Relaxed surfaces of Sc3SbTe3 (I4132)

Miller indices refer to the conventional cell with roughly a = 11.7 Å. A slab's termination, or an adsorbate's site, needn't be the most stable one. Unless it was free, the lattice is the bulk crystal's, which may come from another functional.

A (510) slab (20 Sb, 60 Sc and 60 Te atoms), relaxed in r2SCAN+rVV10:
140
Lattice="11.6754 0 0 -5.8377 29.7666 0 0 0 26.349" pbc="T T F"
Te 4.079 0.437 6.795
Te 10.363 0.159 7.275
Sc 1.498 0.465 7.651
Te 7.268 2.979 7.927
Te 1.63 17.797 7.924
Te 7.177 17.822 7.879
Sb 1.382 3.212 7.964
Sc 4.304 2.887 8.08
Sc 10.188 2.885 8.203
Sc 4.403 18.081 8.3
Te -1.409 20.748 8.267
Sb 4.324 5.813 8.487
Te 10.154 5.775 8.543
Sb 4.413 20.797 8.545
Te 1.552 8.761 8.674
Sc 7.2 5.773 8.804
Sc 1.442 5.944 8.827
Sc 1.422 20.562 8.779
Sc 7.418 20.607 8.755
Te -4.35 23.445 8.791
Te 7.194 8.603 9.079
Sb 1.521 23.46 9.067
Sc 4.333 8.627 9.342
Sc -1.475 23.4 9.306
Te 4.296 11.527 9.387
Sc 4.488 23.493 9.386
Te -1.389 26.262 9.622
Te -1.384 11.487 9.685
Te 4.359 26.342 9.68
Sc 1.487 11.354 9.918
Sc 1.436 26.201 9.925
Sc 4.379 29.222 10.071
Te 1.459 29.157 10.218
Sb 1.498 14.247 10.253
Te 7.312 14.254 10.315
Te -4.36 29.26 10.291
Sc 4.375 14.092 10.531
Sc -1.394 14.179 10.541
Sc 7.329 17.141 10.691
Sc 7.255 2.253 10.811
Te -1.431 17.08 10.816
Sc 1.479 17.09 10.761
Te 4.348 2.308 10.862
Sc 1.435 2.392 10.851
Sb 4.405 17.079 10.942
Sb 10.18 2.296 10.955
Sc 4.338 5.187 11.402
Sc 4.409 20.038 11.446
Sb 7.254 5.128 11.547
Te 1.416 5.233 11.544
Sc 10.166 5.191 11.454
Te 1.479 19.992 11.53
Te 7.337 19.993 11.498
Sc 7.261 8.079 11.894
Te -1.498 8.01 12.033
Sc 1.497 22.877 11.99
Te 4.339 8.031 12.1
Te -1.438 22.89 12.082
Te 4.433 22.895 12.132
Sc -1.469 25.791 12.449
Sc -1.478 10.865 12.48
Te -4.366 25.777 12.64
Sc 4.426 25.769 12.622
Te 1.454 10.824 12.686
Te 7.277 10.884 12.668
Sb 1.485 25.737 12.71
Te -1.441 28.675 13.046
Sb 4.394 28.665 13.019
Sc 1.475 28.643 13.121
Sc 1.481 13.725 13.195
Sc 7.312 13.717 13.228
Sc -4.357 28.636 13.154
Sb -1.444 13.695 13.33
Te 4.397 13.685 13.303
Sb 7.323 16.623 13.639
Te 7.277 1.709 13.681
Te 1.454 1.769 13.663
Sc -1.412 16.591 13.727
Te 1.472 16.583 13.709
Sc 10.197 1.728 13.869
Sc 4.369 16.57 13.9
Te 4.339 4.562 14.249
Te -1.405 19.465 14.217
Te 10.177 4.583 14.316
Te 4.4 19.47 14.267
Sc 7.334 19.483 14.359
Sc 7.261 4.515 14.455
Te 1.416 7.361 14.805
Sb 7.254 7.465 14.802
Te -4.359 22.368 14.819
Sc 4.338 7.407 14.947
Sc 10.166 7.402 14.895
Sc -1.429 22.322 14.903
Te 1.499 22.367 14.851
Sb -1.495 10.298 15.394
Sb -1.433 25.281 15.407
Sc 1.435 10.202 15.498
Te 4.348 10.285 15.487
Sc 7.255 10.34 15.538
Te 4.407 25.28 15.533
Sc -4.359 25.27 15.588
Sc 1.492 25.219 15.658
Sc 4.444 28.181 15.808
Sc -1.463 28.268 15.818
Te 1.474 28.106 16.034
Te 1.478 13.1 16.058
Te 7.297 13.203 16.131
Sb -4.34 28.113 16.096
Sc -1.459 13.139 16.278
Sc 1.487 1.24 16.431
Sc 7.274 16.159 16.424
Te 10.291 1.106 16.664
Te -1.479 16.018 16.669
Te 4.449 16.098 16.727
Te 4.296 1.067 16.962
Sc 4.333 3.967 17.007
Sc -1.349 18.867 16.963
Sc 4.363 18.96 17.043
Te 7.194 3.991 17.27
Sb 7.358 18.9 17.282
Sc 1.442 6.649 17.522
Sc 7.2 6.82 17.545
Te 1.488 18.915 17.558
Sc 1.581 21.753 17.594
Sc 7.26 21.798 17.57
Te 1.552 3.833 17.675
Te 10.154 6.819 17.806
Sb -1.424 21.563 17.804
Sb 4.324 6.78 17.862
Sc -1.435 24.28 18.049
Sc -1.488 9.708 18.146
Te 4.429 21.612 18.082
Sc 4.304 9.707 18.269
Sb 1.382 9.382 18.385
Te 7.268 9.615 18.422
Te -4.207 24.563 18.425
Te 1.339 24.538 18.47
Sc 1.498 12.129 18.698
Te -1.313 12.435 19.074
Te 4.079 12.156 19.554

A (100) slab (8 Sb, 24 Sc and 24 Te atoms), relaxed in r2SCAN+rVV10:
56
Lattice="11.6754 0 0 0 11.6754 0 0 0 23.6823" pbc="T T F"
Te 7.314 1.553 7.078
Te 4.361 4.285 7.078
Te 7.355 7.209 7.349
Te 4.321 10.305 7.349
Sb 1.436 1.476 7.352
Sb 10.24 4.361 7.352
Te 1.412 7.306 7.396
Te 10.264 10.207 7.396
Sc 4.433 1.497 7.617
Sc 10.149 1.486 7.62
Sc 7.243 4.34 7.617
Sc 1.527 4.351 7.62
Sc 10.184 7.235 7.668
Sc 1.492 10.279 7.668
Sc 7.269 7.296 10.21
Sc 4.406 10.217 10.21
Sc 1.458 1.472 10.332
Sc 10.217 4.366 10.332
Te 4.385 1.47 10.438
Te 10.196 1.452 10.432
Te 1.48 4.386 10.432
Te 7.29 4.368 10.438
Sc 1.482 7.301 10.372
Te 4.369 7.297 10.379
Te 7.306 10.216 10.379
Sc 10.194 10.212 10.372
Sb 10.22 7.291 10.489
Sb 1.456 10.222 10.489
Te 1.452 1.47 13.245
Te 10.223 4.368 13.245
Sb 7.294 7.291 13.193
Sb 4.382 10.222 13.193
Te 7.317 1.452 13.25
Te 4.358 4.386 13.25
Te 1.469 7.297 13.304
Sc 4.356 7.301 13.311
Sc 7.319 10.212 13.311
Te 10.207 10.216 13.304
Sc 4.38 1.472 13.351
Sc 7.296 4.366 13.351
Sc 10.244 7.296 13.472
Sc 1.431 10.217 13.472
Sc 7.329 7.235 16.014
Sc 4.346 10.279 16.014
Sc 1.405 1.497 16.065
Sc 7.365 1.486 16.062
Sc 10.27 4.34 16.065
Sc 4.311 4.351 16.062
Sb 4.402 1.476 16.331
Sb 7.273 4.361 16.331
Te 10.158 7.209 16.333
Te 4.426 7.306 16.286
Te 7.249 10.207 16.286
Te 1.517 10.305 16.333
Te 10.199 1.553 16.604
Te 1.477 4.285 16.604

A (110) slab (8 Sb, 24 Sc and 24 Te atoms), relaxed in r2SCAN+rVV10:
56
Lattice="10.1112 0 0 -3.3704 9.5329 0 0 0 31.4128" pbc="T T F"
Te 5.285 1.265 7.077
Te -0.814 6.095 7.407
Sc 0.791 8.414 7.803
Te 5.905 4.759 9.447
Sc 4.393 2.212 9.501
Te -0.794 2.437 9.464
Te 2.567 7.095 9.503
Sb 2.418 0.042 9.576
Sc 0.651 4.871 9.572
Sc -2.402 7.071 9.604
Sc 7.638 3.522 11.51
Sb 2.551 3.576 11.455
Sc 4.261 5.933 11.547
Te 5.919 8.321 11.517
Te 5.97 1.143 11.601
Sc 0.781 1.248 11.564
Sc 0.853 8.369 11.618
Sb -0.845 5.973 11.69
Te 2.52 0.029 13.638
Sc 4.206 2.387 13.606
Sb 5.933 4.757 13.626
Te 2.549 7.133 13.616
Te 9.261 2.4 13.667
Sc 0.915 4.725 13.659
Sc 7.538 7.214 13.69
Te 5.876 1.218 15.713
Te 2.561 3.562 15.699
Sc 7.593 3.587 15.724
Te -0.815 5.96 15.679
Sc 4.221 5.971 15.689
Te 5.891 8.368 15.733
Sc -2.452 7.128 17.723
Te 2.546 7.148 17.746
Te 2.558 0.002 17.775
Sc 7.52 0.054 17.754
Sc 4.219 2.377 17.807
Te 9.246 2.397 17.797
Sb 5.878 4.796 17.786
Sb 5.913 8.344 19.723
Sc 0.865 1.211 19.794
Te 2.458 3.627 19.812
Sc 0.916 8.302 19.849
Sc 7.544 3.611 19.865
Te -0.869 5.971 19.896
Sc 4.145 5.992 19.902
Sb 5.891 1.213 19.958
Sc 7.467 7.242 21.808
Sb -0.766 9.443 21.837
Sc 4.375 9.388 21.841
Te 9.204 2.402 21.91
Sc 3.992 2.496 21.912
Te 2.562 7.214 21.948
Te 5.889 4.771 21.966
Sc 0.928 1.167 23.609
Te 6.018 8.414 24.005
Te 2.801 3.021 24.336

A (310) slab (12 Sb, 36 Sc and 36 Te atoms), relaxed in r2SCAN+rVV10:
84
Lattice="11.6754 0 0 -5.8377 18.4605 0 0 0 26.0089" pbc="T T F"
Te -4.526 16.757 7.298
Te 1.594 16.75 7.357
Sc 4.372 16.959 7.748
Te 4.125 10.422 7.869
Te 4.405 1.154 8.073
Te -1.306 10.192 8.268
Sb 10.228 1.157 8.353
Sc 1.556 0.941 8.538
Sc 7.236 0.914 8.559
Sc 1.513 10.371 8.669
Te 1.464 3.747 8.959
Sb 7.333 3.731 9.241
Te 7.294 12.878 9.229
Sb 1.435 13.056 9.259
Sc 4.345 12.715 9.384
Sc 4.337 3.634 9.473
Sc -1.452 12.795 9.47
Sc 10.302 3.698 9.559
Sc -4.378 15.707 9.993
Te -1.469 15.635 10.113
Sc 1.448 15.765 10.111
Te 4.425 6.424 10.17
Te -1.504 6.465 10.233
Sb 4.376 15.63 10.236
Sc 7.246 6.319 10.463
Sc -1.466 9.239 10.995
Sc 10.227 0.023 11.131
Te 7.289 9.186 11.144
Te 7.29 0.012 11.227
Te 1.474 9.211 11.208
Te -4.36 18.423 11.172
Sc 7.285 11.951 12.043
Sc 7.31 2.791 12.072
Sc 1.464 12.047 12.072
Te 4.377 11.961 12.11
Te 4.379 2.755 12.154
Te 10.246 2.752 12.205
Sb -1.467 11.959 12.166
Sb -4.377 14.79 12.839
Sc 4.349 5.579 12.914
Sc -1.439 14.779 12.935
Te 1.448 14.811 12.942
Sc -1.439 5.527 13.074
Te 1.448 5.496 13.067
Sc 4.349 14.728 13.095
Sb 7.299 5.517 13.17
Sb -1.467 8.348 13.843
Te -1.43 17.555 13.804
Sc 1.464 8.26 13.937
Te 4.377 8.345 13.899
Sc -4.365 17.515 13.937
Te 4.379 17.552 13.854
Sc 7.285 8.355 13.966
Te 1.452 1.834 14.782
Te 7.315 1.884 14.837
Te 1.474 11.096 14.801
Sc 4.39 1.823 14.878
Te 7.289 11.121 14.865
Sc -1.466 11.068 15.014
Sc 7.246 13.988 15.546
Sb 4.376 4.677 15.773
Te -1.504 13.842 15.776
Te 4.425 13.883 15.839
Sc 1.448 4.541 15.898
Te -1.469 4.672 15.896
Sc 7.298 4.599 16.016
Sc -1.452 7.512 16.538
Sc -1.373 16.609 16.45
Sc 4.337 16.672 16.536
Sc 4.345 7.591 16.625
Sb 1.435 7.251 16.75
Te 7.294 7.428 16.78
Sb -4.343 16.576 16.768
Te 1.464 16.559 17.05
Sc 1.513 9.935 17.34
Sc 1.398 0.932 17.45
Sc 7.394 0.905 17.471
Sb 4.39 0.689 17.656
Te -1.306 10.115 17.741
Te 10.242 0.692 17.936
Te 4.125 9.885 18.14
Sc 4.372 3.347 18.261
Te 7.149 3.55 18.711
Te 1.594 3.556 18.652
